Relaxed surfaces of SrBiFeTiO6 (P21)

Miller indices refer to the conventional cell with roughly a = 5.6 Å, b = 5.6 Å, c = 7.8 Å, beta = 89.8°. A slab's termination, or an adsorbate's site, needn't be the most stable one. Unless it was free, the lattice is the bulk crystal's, which may come from another functional.

A (001) slab with H added as an adsorbate (4 Bi, 4 Fe, 1 H, 24 O, 4 Sr and 4 Ti atoms, net moment 1 μB), relaxed in r2SCAN+U with the first 16 atoms held:
41
Lattice="5.6307 0 0 0 11.2273 0 0 0 23.1942" pbc="T T F"
O 0.361 1.477 6.469
O 0.359 7.089 6.467
Bi 2.431 1.201 6.808
Bi 2.429 6.81 6.805
O 1.59 5.389 8.134
O 1.59 11.006 8.138
Ti 5.546 1.45 8.242
Ti 5.546 7.065 8.241
O 4.174 0.192 8.301
O 4.175 5.805 8.303
O 1.916 2.518 8.403
O 1.917 8.131 8.397
O 4.558 2.961 8.466
O 4.559 8.576 8.465
Fe 3.041 4.158 8.606
Fe 3.039 9.771 8.604
O 0.237 1.238 10.177
Sr 0.212 4.183 10.231
O 0.215 6.832 10.211
Sr 0.218 9.947 10.153
Sr 2.999 1.356 10.369
Sr 2.988 6.878 10.435
O 3.03 4.324 10.48
O 2.97 9.964 10.497
Fe 0.21 7.001 12.065
Fe 0.302 1.532 12.204
O 4.724 8.771 12.24
O 1.949 2.524 12.326
O 1.767 8.098 12.307
O 4.776 3.247 12.369
O 1.32 5.32 12.383
Ti 2.687 9.623 12.443
O 1.196 10.789 12.445
Ti 2.779 4.112 12.506
O 4.269 0.398 12.737
O 4.366 5.952 12.661
H 3.634 0.889 13.284
Bi 5.293 9.92 13.899
Bi 5.251 4.529 13.966
O 3.175 9.747 14.202
O 3.168 4.169 14.288

A (001) slab with H added as an adsorbate (4 Bi, 4 Fe, 1 H, 24 O, 4 Sr and 4 Ti atoms, net moment 1 μB), relaxed in r2SCAN+U with the first 16 atoms held:
41
Lattice="5.6307 0 0 0 11.2273 0 0 0 23.1942" pbc="T T F"
O 0.361 1.477 6.469
O 0.359 7.089 6.467
Bi 2.431 1.201 6.808
Bi 2.429 6.81 6.805
O 1.59 5.389 8.134
O 1.59 11.006 8.138
Ti 5.546 1.45 8.242
Ti 5.546 7.065 8.241
O 4.174 0.192 8.301
O 4.175 5.805 8.303
O 1.916 2.518 8.403
O 1.917 8.131 8.397
O 4.558 2.961 8.466
O 4.559 8.576 8.465
Fe 3.041 4.158 8.606
Fe 3.039 9.771 8.604
Sr 0.233 9.899 10.101
O 0.205 1.239 10.241
Sr 0.206 4.239 10.196
O 0.208 6.832 10.236
Sr 3.05 1.347 10.344
Sr 2.986 6.908 10.396
O 3.056 4.329 10.487
O 3.02 10.028 10.617
Fe 0.348 1.481 12.138
Fe 0.19 7.013 12.08
O 1.948 2.506 12.283
O 4.846 3.151 12.34
O 1.755 8.097 12.296
O 4.724 8.726 12.304
O 1.33 5.297 12.405
Ti 2.665 9.632 12.436
Ti 2.788 4.115 12.476
O 1.157 10.828 12.477
O 4.377 5.863 12.634
O 4.376 0.461 12.879
H 3.74 0.982 13.391
Bi 5.295 4.457 13.935
Bi 5.272 9.895 13.962
O 3.176 9.78 14.217
O 3.209 4.081 14.25

A (001) slab with H added as an adsorbate (4 Bi, 4 Fe, 1 H, 24 O, 4 Sr and 4 Ti atoms, net moment 1 μB), relaxed in r2SCAN+U with the first 16 atoms held:
41
Lattice="5.6307 0 0 0 11.2273 0 0 0 23.1942" pbc="T T F"
O 0.361 1.477 6.469
O 0.359 7.089 6.467
Bi 2.431 1.201 6.808
Bi 2.429 6.81 6.805
O 1.59 5.389 8.134
O 1.59 11.006 8.138
Ti 5.546 1.45 8.242
Ti 5.546 7.065 8.241
O 4.174 0.192 8.301
O 4.175 5.805 8.303
O 1.916 2.518 8.403
O 1.917 8.131 8.397
O 4.558 2.961 8.466
O 4.559 8.576 8.465
Fe 3.041 4.158 8.606
Fe 3.039 9.771 8.604
O 0.281 1.233 10.153
Sr 0.212 4.184 10.234
O 0.245 6.882 10.239
Sr 0.184 9.964 10.184
Sr 2.893 1.34 10.405
Sr 3.005 6.928 10.371
O 2.971 4.357 10.479
O 2.974 9.835 10.497
Fe 0.235 7.006 12.104
Fe 0.086 1.505 12.178
O 1.709 2.603 12.236
O 4.629 3.244 12.342
O 5.002 8.734 12.338
O 1.263 5.355 12.417
O 1.353 10.857 12.425
O 4.307 0.118 12.51
Ti 2.679 4.077 12.478
O 2.038 8.017 12.493
Ti 2.882 9.915 12.491
O 4.318 6.015 12.702
H 2.597 7.473 13.075
Bi 5.379 10.059 13.918
Bi 5.138 4.513 13.959
O 3.28 9.652 14.246
O 3.061 4.177 14.268

A (001) slab with H added as an adsorbate (4 Bi, 4 Fe, 1 H, 24 O, 4 Sr and 4 Ti atoms, net moment 1 μB), relaxed in r2SCAN+U with the first 16 atoms held:
41
Lattice="5.6307 0 0 0 11.2273 0 0 0 23.1942" pbc="T T F"
O 0.361 1.477 6.469
O 0.359 7.089 6.467
Bi 2.431 1.201 6.808
Bi 2.429 6.81 6.805
O 1.59 5.389 8.134
O 1.59 11.006 8.138
Ti 5.546 1.45 8.242
Ti 5.546 7.065 8.241
O 4.174 0.192 8.301
O 4.175 5.805 8.303
O 1.916 2.518 8.403
O 1.917 8.131 8.397
O 4.558 2.961 8.466
O 4.559 8.576 8.465
Fe 3.041 4.158 8.606
Fe 3.039 9.771 8.604
Sr 0.238 9.868 10.084
Sr 0.204 4.258 10.198
O 0.174 1.206 10.263
Sr 3.002 1.312 10.341
O 0.259 6.877 10.261
Sr 3.028 7.005 10.362
O 3.048 4.361 10.487
O 2.965 9.9 10.659
Fe 0.192 1.419 12.11
Fe 0.252 6.987 12.122
O 1.757 2.567 12.172
O 4.74 3.07 12.311
O 5.027 8.704 12.335
Ti 2.717 4.075 12.431
O 1.315 5.314 12.428
O 2.018 8.042 12.519
Ti 2.849 9.999 12.509
O 1.348 11.031 12.564
O 4.362 0.143 12.663
O 4.382 5.872 12.664
H 2.563 7.58 13.173
Bi 5.212 4.385 13.927
Bi 5.339 9.939 14
O 3.143 4.062 14.216
O 3.295 9.557 14.281

A (001) slab with H added as an adsorbate (4 Bi, 4 Fe, 1 H, 24 O, 4 Sr and 4 Ti atoms, net moment 1 μB), relaxed in r2SCAN+U with the first 16 atoms held:
41
Lattice="5.6307 0 0 0 11.2273 0 0 0 23.1942" pbc="T T F"
O 0.361 1.477 6.469
O 0.359 7.089 6.467
Bi 2.431 1.201 6.808
Bi 2.429 6.81 6.805
O 1.59 5.389 8.134
O 1.59 11.006 8.138
Ti 5.546 1.45 8.242
Ti 5.546 7.065 8.241
O 4.174 0.192 8.301
O 4.175 5.805 8.303
O 1.916 2.518 8.403
O 1.917 8.131 8.397
O 4.558 2.961 8.466
O 4.559 8.576 8.465
Fe 3.041 4.158 8.606
Fe 3.039 9.771 8.604
Sr 0.226 4.247 10.063
Sr 0.21 9.902 10.172
O 0.195 1.263 10.252
Sr 3 1.305 10.336
O 0.211 6.828 10.298
Sr 3.021 6.93 10.391
O 3.049 9.983 10.479
O 3.265 4.446 10.674
Fe 0.267 1.447 12.103
Fe 0.253 7.166 12.132
O 1.86 2.611 12.196
O 1.821 8.258 12.254
O 4.789 8.807 12.278
O 4.901 3.182 12.413
Ti 2.994 3.958 12.44
Ti 2.77 9.787 12.45
O 1.375 11.026 12.403
O 4.424 0.317 12.65
O 1.74 5.587 12.637
O 4.673 5.987 12.963
H 2.285 6.069 13.279
Bi 5.269 10.084 13.92
Bi 5.339 4.413 14.131
O 3.205 9.747 14.231
O 3.306 4.108 14.319

A (001) slab with H added as an adsorbate (4 Bi, 4 Fe, 1 H, 24 O, 4 Sr and 4 Ti atoms, net moment 1 μB), relaxed in r2SCAN+U with the first 16 atoms held:
41
Lattice="5.6307 0 0 0 11.2273 0 0 0 23.1942" pbc="T T F"
O 0.361 1.477 6.469
O 0.359 7.089 6.467
Bi 2.431 1.201 6.808
Bi 2.429 6.81 6.805
O 1.59 5.389 8.134
O 1.59 11.006 8.138
Ti 5.546 1.45 8.242
Ti 5.546 7.065 8.241
O 4.174 0.192 8.301
O 4.175 5.805 8.303
O 1.916 2.518 8.403
O 1.917 8.131 8.397
O 4.558 2.961 8.466
O 4.559 8.576 8.465
Fe 3.041 4.158 8.606
Fe 3.039 9.771 8.604
Sr 0.24 4.249 10.048
Sr 0.205 9.888 10.178
O 0.213 1.252 10.253
O 0.225 6.823 10.267
Sr 2.973 1.329 10.352
Sr 3.022 6.911 10.397
O 3.043 10.002 10.479
O 3.059 4.395 10.661
Fe 0.218 1.414 12.106
Fe 0.25 7.138 12.104
O 1.802 8.265 12.211
O 1.756 2.621 12.302
O 4.778 8.757 12.278
O 4.772 3.105 12.368
Ti 2.753 9.792 12.443
O 1.345 11.013 12.422
Ti 2.92 3.957 12.45
O 4.386 0.251 12.637
O 1.709 5.629 12.673
O 4.645 5.86 12.768
H 2.276 6.111 13.296
Bi 5.252 10.032 13.918
Bi 5.303 4.361 14.053
O 3.187 9.695 14.23
O 3.275 4.141 14.327

A (001) slab with H added as an adsorbate (4 Bi, 4 Fe, 1 H, 24 O, 4 Sr and 4 Ti atoms, net moment 1 μB), relaxed in r2SCAN+U with the first 16 atoms held:
41
Lattice="5.6307 0 0 0 11.2273 0 0 0 23.1942" pbc="T T F"
O 0.361 1.477 6.469
O 0.359 7.089 6.467
Bi 2.431 1.201 6.808
Bi 2.429 6.81 6.805
O 1.59 5.389 8.134
O 1.59 11.006 8.138
Ti 5.546 1.45 8.242
Ti 5.546 7.065 8.241
O 4.174 0.192 8.301
O 4.175 5.805 8.303
O 1.916 2.518 8.403
O 1.917 8.131 8.397
O 4.558 2.961 8.466
O 4.559 8.576 8.465
Fe 3.041 4.158 8.606
Fe 3.039 9.771 8.604
O 0.289 6.865 10.146
O 0.197 1.211 10.247
Sr 0.16 4.351 10.215
Sr 0.234 9.801 10.185
Sr 3.076 1.38 10.345
Sr 2.877 6.87 10.443
O 3.046 4.264 10.473
O 2.912 10.019 10.503
Fe 0.375 1.482 12.095
Fe 0.069 7.056 12.162
O 1.99 2.429 12.29
O 4.916 3.083 12.343
O 1.678 8.188 12.286
O 4.594 8.887 12.289
O 1.33 5.202 12.38
Ti 2.785 4.114 12.479
O 4.292 5.742 12.526
Ti 2.641 9.649 12.462
O 1.124 10.892 12.491
O 4.324 0.493 12.832
H 3.692 1.064 13.299
Bi 5.301 4.463 13.908
Bi 5.197 9.98 13.964
O 3.228 4.02 14.248
O 3.08 9.82 14.24

A (001) slab with H added as an adsorbate (4 Bi, 4 Fe, 1 H, 24 O, 4 Sr and 4 Ti atoms, net moment 1 μB), relaxed in r2SCAN+U with the first 16 atoms held:
41
Lattice="5.6307 0 0 0 11.2273 0 0 0 23.1942" pbc="T T F"
O 0.361 1.477 6.469
O 0.359 7.089 6.467
Bi 2.431 1.201 6.808
Bi 2.429 6.81 6.805
O 1.59 5.389 8.134
O 1.59 11.006 8.138
Ti 5.546 1.45 8.242
Ti 5.546 7.065 8.241
O 4.174 0.192 8.301
O 4.175 5.805 8.303
O 1.916 2.518 8.403
O 1.917 8.131 8.397
O 4.558 2.961 8.466
O 4.559 8.576 8.465
Fe 3.041 4.158 8.606
Fe 3.039 9.771 8.604
O 0.262 1.214 10.172
Sr 0.207 4.193 10.244
O 0.218 6.864 10.222
Sr 0.202 9.944 10.151
Sr 2.905 1.379 10.436
O 2.991 4.324 10.477
Sr 3.016 6.864 10.46
O 3.033 9.965 10.485
Fe 0.278 7.043 12.083
Fe 0.056 1.486 12.197
O 1.678 2.626 12.254
O 4.619 3.234 12.329
O 1.874 8.206 12.292
O 4.83 8.75 12.282
O 1.34 5.401 12.364
Ti 2.828 9.739 12.356
O 1.363 10.866 12.442
Ti 2.68 4.08 12.486
O 4.283 0.12 12.715
O 4.404 6.005 12.692
Bi 5.473 10.028 13.822
Bi 5.163 4.497 13.941
O 3.093 4.195 14.276
O 3.188 9.514 14.356
H 3.091 8.574 14.549

A (001) slab with H added as an adsorbate (4 Bi, 4 Fe, 1 H, 24 O, 4 Sr and 4 Ti atoms, net moment 1 μB), relaxed in r2SCAN+U with the first 16 atoms held:
41
Lattice="5.6307 0 0 0 11.2273 0 0 0 23.1942" pbc="T T F"
O 0.361 1.477 6.469
O 0.359 7.089 6.467
Bi 2.431 1.201 6.808
Bi 2.429 6.81 6.805
O 1.59 5.389 8.134
O 1.59 11.006 8.138
Ti 5.546 1.45 8.242
Ti 5.546 7.065 8.241
O 4.174 0.192 8.301
O 4.175 5.805 8.303
O 1.916 2.518 8.403
O 1.917 8.131 8.397
O 4.558 2.961 8.466
O 4.559 8.576 8.465
Fe 3.041 4.158 8.606
Fe 3.039 9.771 8.604
O 0.189 1.176 10.24
Sr 0.166 4.347 10.222
O 0.307 6.889 10.15
Sr 0.225 9.805 10.174
Sr 3.029 1.414 10.435
O 2.993 4.279 10.467
Sr 2.894 6.847 10.455
O 3 10.012 10.496
Fe 0.213 1.457 12.091
Fe 0.112 7.066 12.174
O 1.767 2.542 12.253
O 4.739 3.063 12.267
O 1.798 8.285 12.284
O 1.304 5.283 12.376
O 4.696 8.838 12.353
Ti 2.799 9.73 12.368
Ti 2.707 4.111 12.476
O 4.296 5.762 12.53
O 1.336 10.959 12.499
O 4.368 0.263 12.755
Bi 5.237 4.399 13.859
Bi 5.428 10.101 13.871
O 3.16 4.068 14.244
O 3.113 9.68 14.397
H 3.02 8.766 14.691

A (001) slab (4 Bi, 4 Fe, 24 O, 4 Sr and 4 Ti atoms), relaxed in r2SCAN+U with the first 16 atoms held:
40
Lattice="5.6307 0 0 0 11.2273 0 0 0 23.1942" pbc="T T F"
O 0.361 1.477 6.469
O 0.359 7.089 6.467
Bi 2.431 1.201 6.808
Bi 2.429 6.81 6.805
O 1.59 5.389 8.134
O 1.59 11.006 8.138
Ti 5.546 1.45 8.242
Ti 5.546 7.065 8.241
O 4.174 0.192 8.301
O 4.175 5.805 8.303
O 1.916 2.518 8.403
O 1.917 8.131 8.397
O 4.558 2.961 8.466
O 4.559 8.576 8.465
Fe 3.041 4.158 8.606
Fe 3.039 9.771 8.604
O 0.213 1.241 10.219
Sr 0.194 4.251 10.227
O 0.215 6.858 10.218
Sr 0.192 9.865 10.23
Sr 3.008 1.318 10.463
O 3.034 4.333 10.474
Sr 3.008 6.935 10.464
O 3.032 9.942 10.472
Fe 0.224 1.415 12.086
Fe 0.223 7.028 12.087
O 1.745 2.612 12.221
O 1.743 8.226 12.227
O 4.735 3.055 12.29
O 4.733 8.669 12.291
Ti 2.731 4.122 12.448
O 1.361 5.382 12.389
Ti 2.731 9.735 12.449
O 1.362 10.996 12.386
O 4.408 0.181 12.556
O 4.406 5.796 12.56
Bi 5.245 4.372 13.887
Bi 5.245 9.987 13.887
O 3.176 4.092 14.224
O 3.177 9.709 14.225
